Relaxed point defects in ZnIn2SnO6 (R3)

Each is one defect in a periodic cell, named by the atoms that it adds and removes. Nearby atoms may have rearranged, and its site needn't be the most stable one. Unless it was free, the lattice is the bulk crystal's, which may come from another functional.

Fe in place of one Sn atom (FeIn12O36Sn5Zn6, charge -1, atomic moments summing to 4.8 μB), relaxed in r2SCAN:
60
Lattice="-2.6992 7.7919 -4.7756 -5.3984 6.2335 4.7756 5.3984 6.2335 4.7756" pbc="T T T"
Zn -2.694 7.801 -4.766
O -3.447 9.253 -3.118
Sn -2.7 10.908 -2.19
In -2.692 7.79 -1.603
O -1.597 6.169 -0.783
O 0.745 7.635 -0.767
O -1.859 9.559 -0.776
O 1.114 10.848 -0.762
O -4.297 10.871 -0.778
O -1.945 12.296 -0.764
Zn -0.009 9.342 0.04
Zn -5.378 9.353 0.039
Zn -2.703 14.011 0.006
In 2.704 10.902 0.842
In -0.033 6.257 0.854
In -2.711 10.867 0.852
O 1.802 3.286 1.65
O -1.056 4.575 1.638
O -3.404 6.176 1.635
O -0.953 7.985 1.636
O -3.754 9.207 1.63
O -0.741 10.821 1.637
O 1.799 12.646 1.648
O -6.444 13.933 1.648
O -1.062 13.931 1.644
O 1.943 6.145 1.656
O 1.626 9.26 1.654
O -6.132 10.801 1.651
O -3.59 12.628 1.664
O -3.447 15.497 1.651
Fe -2.704 7.793 2.499
Sn 2.694 7.8 2.589
Sn -5.4 12.458 2.589
Sn -0.003 12.458 2.588
Sn -2.693 17.142 2.586
In -2.693 4.747 3.167
In 2.699 4.665 3.165
In -5.339 9.309 3.174
In -0.075 9.315 3.168
In -2.703 14.028 3.169
O 3.528 6.438 4.009
O -1.811 6.466 3.986
O -4.29 7.685 3.983
O 1.108 7.743 4.008
O -2.003 9.227 3.982
O 3.464 9.193 4.003
O -4.567 11.12 4.012
O 0.826 11.099 3.997
O -1.583 12.427 4.015
O 0.747 13.868 3.991
O -1.85 15.79 4.005
O -1.949 18.54 4.007
Zn -2.698 10.913 4.787
Zn 2.688 10.907 4.802
In -2.697 7.792 5.499
In 2.697 7.798 5.616
In 0.037 12.48 5.631
O 1.806 9.544 6.426
O -1.048 10.832 6.439
O -0.913 14.205 6.419

Fe in place of one Sn atom (FeIn12O36Sn5Zn6, charge +1, atomic moments summing to 2.9 μB), relaxed in r2SCAN:
60
Lattice="-2.6992 7.7919 -4.7756 -5.3984 6.2335 4.7756 5.3984 6.2335 4.7756" pbc="T T T"
O -3.415 9.26 -3.148
Sn -2.699 10.913 -2.189
In -2.696 7.789 -1.594
O -1.607 6.154 -0.765
O 0.709 7.635 -0.753
O -1.843 9.556 -0.765
O 1.123 10.892 -0.8
O -1.968 12.312 -0.769
O -4.288 10.829 -0.749
Zn 0.035 9.41 -0.041
Zn -8.083 14.017 0.014
Zn -2.69 14.037 0.019
In 2.701 10.907 0.827
In -0.059 6.25 0.85
In -2.694 10.857 0.853
O 1.8 3.309 1.638
O -1.09 4.579 1.65
O 1.917 6.153 1.64
O 1.585 9.247 1.62
O -6.103 10.775 1.617
O -0.727 10.79 1.644
O -3.607 12.629 1.635
O -6.462 13.911 1.641
O -1.055 13.94 1.645
O -3.436 15.486 1.629
O 1.806 12.641 1.653
O -3.386 6.364 1.791
O -1.122 7.902 1.792
O -3.582 9.095 1.784
Sn 2.694 7.801 2.553
Sn -5.409 12.44 2.583
Sn -0.002 12.463 2.578
Sn -2.695 17.157 2.553
Fe -2.695 7.785 2.691
In -2.68 4.706 3.183
In 2.688 4.698 3.158
In -5.355 9.309 3.153
In -0.04 9.344 3.179
In -2.719 14.009 3.164
O -1.878 6.518 3.966
O 3.561 6.458 3.976
O -4.203 7.712 3.961
O 1.109 7.75 3.99
O -2.01 9.133 3.963
O 3.474 9.168 3.97
O -4.568 11.102 3.993
O 0.849 11.123 4.027
O -1.588 12.402 3.993
O 0.747 13.879 4.008
O -1.897 15.797 3.977
O -1.936 18.552 3.982
Zn 2.722 10.84 4.733
Zn -0.068 15.578 4.725
Zn -2.714 10.914 4.793
In -2.706 7.786 5.624
In 2.708 7.794 5.6
In 0.043 12.496 5.62
O 1.816 9.587 6.397
O -1.056 10.833 6.381
O -0.893 14.231 6.387

Mn in place of one In atom (In11MnO36Sn6Zn6, charge +4), loosely relaxed in r2SCAN:
60
Lattice="-2.6992 7.7919 -4.7756 -5.3984 6.2335 4.7756 5.3984 6.2335 4.7756" pbc="T T T"
O -1.212 7.725 -3.067
O -3.379 9.132 -3.061
Sn -2.766 10.942 -2.28
Mn -2.716 7.808 -1.679
O -1.895 6.521 -0.962
O -2.01 9.14 -0.948
O 0.693 7.641 -0.763
O -4.254 10.811 -0.803
O -1.971 12.202 -0.783
O 1.111 10.842 -0.721
Zn -2.729 14.029 0.021
Zn 0.107 9.329 0.145
Zn -5.405 9.416 0.122
In 2.713 10.946 0.84
In 0.096 6.255 0.92
In -2.735 10.971 0.871
O -1.109 4.63 1.575
O -3.452 6.147 1.579
O 2.051 6.128 1.621
O -0.902 7.977 1.601
O -3.773 9.287 1.584
O -0.748 10.746 1.58
O -3.586 12.719 1.638
O 1.758 3.259 1.68
O 1.653 9.286 1.68
O -6.155 10.884 1.703
O 1.865 12.778 1.711
O -1.014 13.913 1.678
O -3.452 15.458 1.659
Sn -2.715 7.803 2.539
Sn 0.002 12.389 2.504
Sn -5.373 12.542 2.545
Sn 2.742 7.806 2.573
Sn -2.697 17.107 2.591
In -2.722 4.678 3.177
In 2.702 4.654 3.184
In 0.002 9.318 3.222
In -5.388 9.387 3.198
In -2.675 14.042 3.205
O 1.172 13.961 3.822
O -1.883 6.448 3.985
O 3.56 6.449 3.985
O 1.118 7.689 3.983
O -4.281 7.757 3.976
O -1.984 9.227 3.964
O 3.458 9.208 4.035
O -4.636 11.209 4.016
O 0.849 11.171 3.983
O -1.485 12.458 3.997
O -1.812 15.794 4.028
O -1.963 18.546 3.992
Zn -5.385 6.25 4.718
Zn -2.689 10.937 4.785
Zn 2.614 10.843 4.894
In 2.7 7.749 5.597
In -2.707 7.81 5.587
In -0.06 12.392 5.693
O 1.818 9.513 6.423
O -1.095 10.736 6.411
O -0.842 14.241 6.375

Mn in place of one In atom (In11MnO36Sn6Zn6, charge +2, atomic moments summing to 2 μB), loosely relaxed in r2SCAN:
60
Lattice="-2.6992 7.7919 -4.7756 -5.3984 6.2335 4.7756 5.3984 6.2335 4.7756" pbc="T T T"
O -3.436 9.155 -3.07
Sn -2.738 10.883 -2.218
Mn -2.7 7.812 -1.768
O -1.787 6.439 -0.885
O -1.973 9.25 -0.909
O 0.729 7.65 -0.756
O -4.267 10.837 -0.772
O -1.96 12.216 -0.759
O 1.107 10.835 -0.741
Zn -2.708 4.714 0.025
Zn -5.341 9.313 0.011
Zn -2.716 14.017 0.022
Zn -0.013 9.329 0.065
In 2.722 10.908 0.838
In 0.026 6.256 0.882
In -2.738 10.963 0.889
O -1.077 4.59 1.614
O -3.437 6.132 1.632
O 2 6.126 1.63
O -0.893 7.985 1.648
O -3.767 9.274 1.613
O -0.74 10.798 1.605
O -1.039 13.91 1.649
O -3.449 15.477 1.647
O 1.774 3.269 1.682
O 1.648 9.267 1.66
O -6.143 10.864 1.682
O -3.643 12.702 1.66
O 1.897 12.724 1.701
O -6.592 13.995 1.705
Sn 0.049 12.453 2.549
Sn -2.705 7.799 2.557
Sn 2.726 7.8 2.565
Sn -5.452 12.529 2.602
Sn -2.696 17.123 2.586
In -2.706 4.668 3.169
In 2.698 4.66 3.181
In 0.005 9.338 3.197
In -5.397 9.384 3.167
In -2.692 14.034 3.183
O 1.065 13.914 3.851
O -1.877 6.446 4.006
O 3.549 6.45 3.985
O 1.112 7.701 3.987
O -4.29 7.756 3.984
O -1.979 9.231 3.981
O 3.451 9.212 4.011
O 0.843 11.137 3.99
O -4.619 11.181 4.026
O -1.505 12.458 3.999
O -1.806 15.787 4.003
O -1.958 18.544 4.001
Zn -2.694 10.946 4.795
In -2.706 7.813 5.592
In 2.689 7.782 5.598
In 0.001 12.418 5.64
O 1.804 9.533 6.414
O -1.076 10.782 6.422
O -0.853 14.221 6.373
Zn 0 12.479 9.511

Mn in place of one In atom (In11MnO36Sn6Zn6, atomic moments summing to 3.9 μB), loosely relaxed in r2SCAN:
60
Lattice="-2.6992 7.7919 -4.7756 -5.3984 6.2335 4.7756 5.3984 6.2335 4.7756" pbc="T T T"
O -3.467 9.254 -3.215
Sn -2.73 10.844 -2.212
Mn -2.714 7.787 -1.728
O -1.591 6.226 -0.766
O 0.765 7.651 -0.764
O -1.976 9.374 -0.844
O -4.298 10.854 -0.776
O -1.963 12.241 -0.769
O 1.095 10.852 -0.745
Zn -0.012 0.039 0.021
Zn -2.675 4.722 -0.032
Zn -5.354 9.317 -0.015
Zn -0.067 9.323 -0.011
Zn -2.705 13.998 0.004
In -0.017 6.23 0.835
In -2.724 10.913 0.842
In 2.719 10.913 0.841
O -1.063 4.567 1.649
O 1.959 6.134 1.632
O -3.763 9.27 1.65
O 1.651 9.27 1.648
O -0.733 10.833 1.624
O -3.626 12.671 1.646
O -1.051 13.928 1.632
O 1.791 3.277 1.677
O -3.427 6.141 1.651
O -0.887 7.99 1.656
O -6.13 10.844 1.656
O 1.898 12.7 1.745
O -6.54 13.992 1.73
O -3.448 15.499 1.652
Sn -2.695 7.802 2.573
Sn 2.711 7.79 2.556
Sn -5.435 12.502 2.61
Sn 0.038 12.49 2.577
Sn -2.709 17.15 2.592
In -2.708 4.672 3.161
In 2.681 4.669 3.162
In -5.395 9.372 3.168
In 0.01 9.353 3.166
In -2.695 14.032 3.161
O 0.923 13.897 3.932
O -1.869 6.445 4.014
O 3.534 6.437 3.98
O -4.282 7.749 3.992
O 1.103 7.713 3.984
O -1.95 9.209 4.001
O 3.435 9.208 3.968
O -4.54 11.133 4.005
O 0.841 11.125 3.995
O -1.535 12.452 4.005
O -1.834 15.798 3.998
O -1.969 18.562 4.015
Zn -2.683 10.931 4.79
In -2.71 7.792 5.613
In 2.673 7.816 5.585
In 0.034 12.463 5.609
O 1.777 9.546 6.417
O -1.067 10.822 6.418
O -0.874 14.216 6.39

Mn in place of one In atom (In11MnO36Sn6Zn6, charge -2, atomic moments summing to 4 μB), loosely relaxed in r2SCAN:
60
Lattice="-2.6992 7.7919 -4.7756 -5.3984 6.2335 4.7756 5.3984 6.2335 4.7756" pbc="T T T"
O -3.446 9.251 -3.136
Sn -2.673 10.906 -2.223
In -2.692 7.793 -1.62
O -1.595 6.17 -0.781
O 0.739 7.635 -0.77
O -1.858 9.561 -0.774
O -4.282 10.838 -0.791
O 1.109 10.851 -0.771
O -1.965 12.32 -0.776
Zn -2.697 4.677 0.026
Zn -0.003 9.35 0.005
Zn -5.392 9.351 0.024
Zn -8.047 14.044 0.03
Zn -2.748 14.044 0.031
In -0.005 6.235 0.83
In -2.702 10.896 0.828
In 2.701 10.913 0.819
O 1.819 3.305 1.643
O -1.066 4.569 1.615
O -3.436 6.147 1.648
O 1.958 6.143 1.639
O -0.907 7.975 1.64
O -3.752 9.245 1.647
O 1.638 9.259 1.636
O -6.13 10.809 1.63
O -0.732 10.811 1.627
O -3.589 12.638 1.641
O 1.796 12.65 1.637
O -6.467 13.939 1.635
O -1.067 13.928 1.633
O -3.461 15.471 1.644
Sn -2.72 17.119 2.549
Sn -2.697 7.787 2.646
Sn 2.704 7.791 2.573
Sn -5.407 12.488 2.553
Sn -0.006 12.465 2.576
In -2.701 4.663 3.167
In 2.695 4.673 3.167
In -0.004 9.347 3.168
In -5.387 9.354 3.176
In -2.708 14.023 3.162
O -1.86 6.411 3.984
O 3.557 6.444 3.994
O 1.112 7.729 3.997
O -4.298 7.756 4.009
O -1.93 9.198 3.996
O 3.442 9.2 3.992
O -4.554 11.134 3.99
O 0.849 11.12 3.997
O -1.595 12.402 4.002
O 0.746 13.872 3.994
O -1.85 15.79 3.994
O -1.965 18.537 3.982
Zn -2.702 10.854 4.814
Mn -2.7 7.796 5.644
In 2.699 7.785 5.606
In 0.006 12.472 5.614
O 1.797 9.537 6.403
O -1.063 10.827 6.413
O -0.897 14.223 6.405

Mn in place of one In atom (In11MnO36Sn6Zn6, charge -1, atomic moments summing to 4.8 μB), loosely relaxed in r2SCAN:
60
Lattice="-2.6992 7.7919 -4.7756 -5.3984 6.2335 4.7756 5.3984 6.2335 4.7756" pbc="T T T"
O -3.45 9.255 -3.132
Sn -2.674 10.906 -2.219
In -2.69 7.794 -1.625
O -1.593 6.174 -0.779
O 0.746 7.636 -0.769
O -1.856 9.562 -0.774
O -4.281 10.84 -0.791
O 1.112 10.854 -0.772
O -1.964 12.322 -0.775
Zn -2.7 4.682 0.025
Zn -5.388 9.348 0.016
Zn 0.002 9.35 -0.002
Zn -8.047 14.044 0.019
Zn -2.756 14.048 0.029
In -0.006 6.235 0.827
In -2.7 10.897 0.825
In 2.703 10.912 0.818
O 1.814 3.309 1.646
O -1.064 4.57 1.621
O -3.439 6.144 1.644
O 1.957 6.149 1.641
O -0.91 7.966 1.649
O -3.753 9.248 1.643
O 1.639 9.26 1.638
O -6.135 10.816 1.635
O -0.733 10.817 1.63
O -3.589 12.637 1.642
O 1.793 12.641 1.642
O -6.466 13.937 1.64
O -1.053 13.928 1.644
O -3.448 15.474 1.643
Sn -2.705 7.787 2.646
Sn 2.702 7.794 2.576
Sn -5.405 12.489 2.558
Sn -0.002 12.461 2.584
Sn -2.717 17.12 2.555
In -2.7 4.663 3.164
In 2.694 4.672 3.163
In -0.008 9.345 3.164
In -5.392 9.356 3.167
In -2.703 14.023 3.16
O -1.873 6.412 3.989
O 3.554 6.443 3.992
O 1.114 7.731 3.996
O -4.308 7.756 3.996
O -1.932 9.194 3.996
O 3.441 9.2 3.99
O -4.557 11.133 3.988
O 0.845 11.115 3.998
O -1.593 12.403 4.002
O 0.752 13.867 3.996
O -1.849 15.789 3.997
O -1.962 18.534 3.983
Zn -2.705 10.855 4.806
Mn -2.695 7.797 5.645
In 2.7 7.784 5.601
In 0.004 12.471 5.612
O 1.798 9.53 6.407
O -1.057 10.826 6.418
O -0.906 14.218 6.402

Mn in place of one In atom (In11MnO36Sn6Zn6, charge +1, atomic moments summing to 2.9 μB), loosely relaxed in r2SCAN:
60
Lattice="-2.6992 7.7919 -4.7756 -5.3984 6.2335 4.7756 5.3984 6.2335 4.7756" pbc="T T T"
O -3.448 9.14 -3.062
Sn -2.72 10.86 -2.194
Mn -2.703 7.796 -1.79
O -1.763 6.412 -0.873
O -1.973 9.312 -0.883
O 0.742 7.645 -0.757
O -4.282 10.855 -0.774
O -1.955 12.232 -0.759
O 1.104 10.842 -0.747
Zn -2.693 4.734 -0.008
Zn -5.326 9.294 -0.03
Zn -0.06 9.33 0.008
Zn -2.709 14.008 0.019
In 2.723 10.896 0.832
In 0.011 6.255 0.869
In -2.727 10.927 0.864
O -1.064 4.572 1.619
O -3.428 6.133 1.643
O 1.987 6.131 1.634
O -3.773 9.275 1.638
O -0.729 10.815 1.61
O -1.043 13.916 1.644
O -3.449 15.483 1.65
O 1.775 3.287 1.665
O -0.895 7.985 1.651
O 1.654 9.266 1.66
O -6.152 10.869 1.69
O -3.633 12.679 1.659
O 1.904 12.714 1.709
O -6.571 14.008 1.716
Sn -2.706 7.801 2.566
Sn 2.721 7.797 2.568
Sn -5.445 12.528 2.603
Sn 0.049 12.472 2.565
Sn -2.697 17.13 2.587
In -2.702 4.669 3.163
In 2.696 4.666 3.17
In 0.006 9.345 3.178
In -5.396 9.384 3.159
In -2.695 14.028 3.176
O 1.012 13.893 3.888
O -1.877 6.449 4.013
O 3.545 6.447 3.993
O 1.109 7.707 3.985
O -4.295 7.756 3.996
O -1.972 9.227 3.986
O 3.454 9.208 4.014
O 0.844 11.126 3.99
O -4.616 11.173 4.03
O -1.517 12.454 4.005
O -1.813 15.783 3.999
O -1.956 18.541 4.007
Zn -2.698 10.947 4.795
In -2.705 7.818 5.6
In 2.682 7.789 5.597
In 0.022 12.44 5.622
O 1.799 9.528 6.421
O -1.064 10.802 6.425
O -0.863 14.219 6.383
Zn 0.004 12.471 9.519

Mn in place of one In atom (In11MnO36Sn6Zn6, charge +3, atomic moments summing to 1.1 μB), loosely relaxed in r2SCAN:
60
Lattice="-2.6992 7.7919 -4.7756 -5.3984 6.2335 4.7756 5.3984 6.2335 4.7756" pbc="T T T"
O -3.399 9.146 -3.097
Sn -2.744 10.894 -2.237
Mn -2.693 7.812 -1.732
O -1.847 6.465 -0.958
O -2.003 9.224 -0.9
O 0.712 7.648 -0.755
O -4.27 10.833 -0.792
O -1.967 12.216 -0.772
O 1.11 10.834 -0.731
Zn -2.733 14.02 0.029
Zn 0.056 9.328 0.128
Zn -5.373 9.362 0.076
In 2.716 10.931 0.842
In 0.07 6.24 0.907
In -2.727 10.949 0.861
O -1.09 4.596 1.592
O -3.448 6.143 1.592
O 2.032 6.126 1.624
O -0.895 7.97 1.623
O -3.781 9.289 1.612
O -0.736 10.772 1.596
O -3.603 12.701 1.648
O -3.449 15.467 1.649
O 1.764 3.284 1.667
O 1.646 9.272 1.667
O -6.149 10.881 1.694
O 1.868 12.733 1.688
O -1.025 13.904 1.672
O -6.58 13.989 1.691
Sn -2.718 7.804 2.538
Sn 0.041 12.419 2.542
Sn 2.737 7.8 2.569
Sn -5.407 12.549 2.571
Sn -2.698 17.111 2.591
In -2.709 4.677 3.174
In 2.701 4.654 3.192
In 0.005 9.327 3.219
In -5.395 9.39 3.19
In -2.682 14.036 3.195
O 1.1 13.993 3.803
O 3.559 6.449 3.984
O -1.883 6.454 3.989
O 1.116 7.69 3.987
O -4.285 7.759 3.975
O -1.982 9.228 3.966
O 3.447 9.208 4.023
O 0.844 11.144 4
O -4.633 11.202 4.023
O -1.494 12.456 4.002
O -1.811 15.792 4.018
O -1.96 18.551 3.991
Zn -5.387 6.251 4.739
Zn -2.695 10.937 4.794
Zn 2.639 10.874 4.87
In -2.709 7.823 5.592
In 2.696 7.755 5.605
In -0.042 12.399 5.673
O 1.811 9.522 6.416
O -1.09 10.754 6.419
O -0.851 14.232 6.373
